Relaxed crystal structures

NdCoZn4 (P-6m2), relaxed in r2SCAN:
{"group": "P-6m2", "cell": {"a": 5.235, "c": 4.196}, "sites": [["Nd", "1a", 0, 0, 0], ["Co", "1c", "1/3", "2/3", 0], ["Zn", "1e", "2/3", "1/3", 0], ["Zn", "3k", 0.4961, 0.5039, 0.5]]}

Y4CoTe (Pnma), relaxed in r2SCAN:
{"group": "Pnma", "cell": {"a": 8.225, "b": 3.945, "c": 19.446}, "sites": [["Y", "4c", 0.0116, 0.25, 0.0681], ["Y", "4c", 0.3593, 0.25, 0.9497], ["Y", "4c", 0.3548, 0.25, 0.1457], ["Y", "4c", 0.4629, 0.25, 0.717], ["Co", "4c", 0.2366, 0.25, 0.549], ["Te", "4c", 0.2379, 0.25, 0.3121]]}

Y4CoTe (R3m), relaxed in r2SCAN:
{"group": "R3m", "cell": {"a": 9.709, "c": 23.887}, "sites": [["Y", "3a", 0, 0, 0], ["Y", "9b", 0.1229, 0.8771, 0.3994], ["Y", "9b", 0.1287, 0.8713, 0.6511], ["Y", "9b", 0.204, 0.796, 0.1895], ["Y", "9b", 0.2077, 0.7923, 0.7855], ["Y", "9b", 0.2106, 0.7894, 0.9429], ["Co", "3a", 0, 0, 0.1965], ["Co", "9b", 0.1467, 0.8533, 0.0517], ["Te", "3a", 0, 0, 0.7408], ["Te", "9b", 0.2051, 0.7949, 0.5355]]}

Y3Co (Pnma), no spin, relaxed in r2SCAN:
{"group": "Pnma", "cell": {"a": 6.931, "b": 9.5, "c": 6.322}, "sites": [["Y", "4c", 0.0488, 0.25, 0.1405], ["Y", "8d", 0.1719, 0.0697, 0.6791], ["Co", "4c", 0.3898, 0.25, 0.9615]]}

GdCoAl4 (Pmma), relaxed in r2SCAN:
{"group": "Pmma", "cell": {"a": 7.599, "b": 3.981, "c": 6.736}, "sites": [["Gd", "2e", 0.25, 0, 0.3845], ["Co", "2e", 0.25, 0, 0.8128], ["Al", "2a", 0, 0, 0], ["Al", "2f", 0.25, 0.5, 0.043], ["Al", "4j", 0.0696, 0.5, 0.6973]]}

Gd4CoCd (F-43m), relaxed in r2SCAN:
{"group": "F-43m", "cell": {"a": 13.612}, "sites": [["Gd", "16e", 0.0963, 0.0963, 0.0963], ["Gd", "24f", 0.3123, 0, 0], ["Gd", "24g", 0.5598, 0.25, 0.25], ["Co", "16e", 0.8894, 0.8894, 0.8894], ["Cd", "16e", 0.3293, 0.3293, 0.3293]]}

Ti4MoCo (Cmmm), relaxed in r2SCAN:
{"group": "Cmmm", "cell": {"a": 4.375, "b": 9.82, "c": 4.363}, "sites": [["Ti", "4i", 0, 0.3493, 0], ["Ti", "4j", 0, 0.1497, 0.5], ["Mo", "2a", 0, 0, 0], ["Co", "2c", 0.5, 0, 0.5]]}

Ti4MoCo (P-3m1), relaxed in r2SCAN:
{"group": "P-3m1", "cell": {"a": 4.275, "c": 5.808}, "sites": [["Co", "1a", 0, 0, 0], ["Mo", "1b", 0, 0, 0.5], ["Ti", "2d", "1/3", "2/3", 0.1442], ["Ti", "2d", "1/3", "2/3", 0.6472]]}

FeCoAs4 (P2/m), relaxed in r2SCAN:
{"group": "P2/m", "cell": {"a": 5.185, "b": 2.983, "c": 5.94, "beta": 90.1}, "sites": [["Fe", "1a", 0, 0, 0], ["Co", "1h", 0.5, 0.5, 0.5], ["As", "2m", 0.1797, 0, 0.3618], ["As", "2n", 0.3167, 0.5, 0.867]]}

GdCoAl4 (Cmcm), relaxed in r2SCAN:
{"group": "Cmcm", "cell": {"a": 4.047, "b": 15.596, "c": 6.519}, "sites": [["Gd", "4c", 0, 0.1183, 0.25], ["Co", "4c", 0, 0.7745, 0.25], ["Al", "8f", 0, 0.3083, 0.0535], ["Al", "4c", 0, 0.9205, 0.25], ["Al", "4b", 0, 0.5, 0]]}
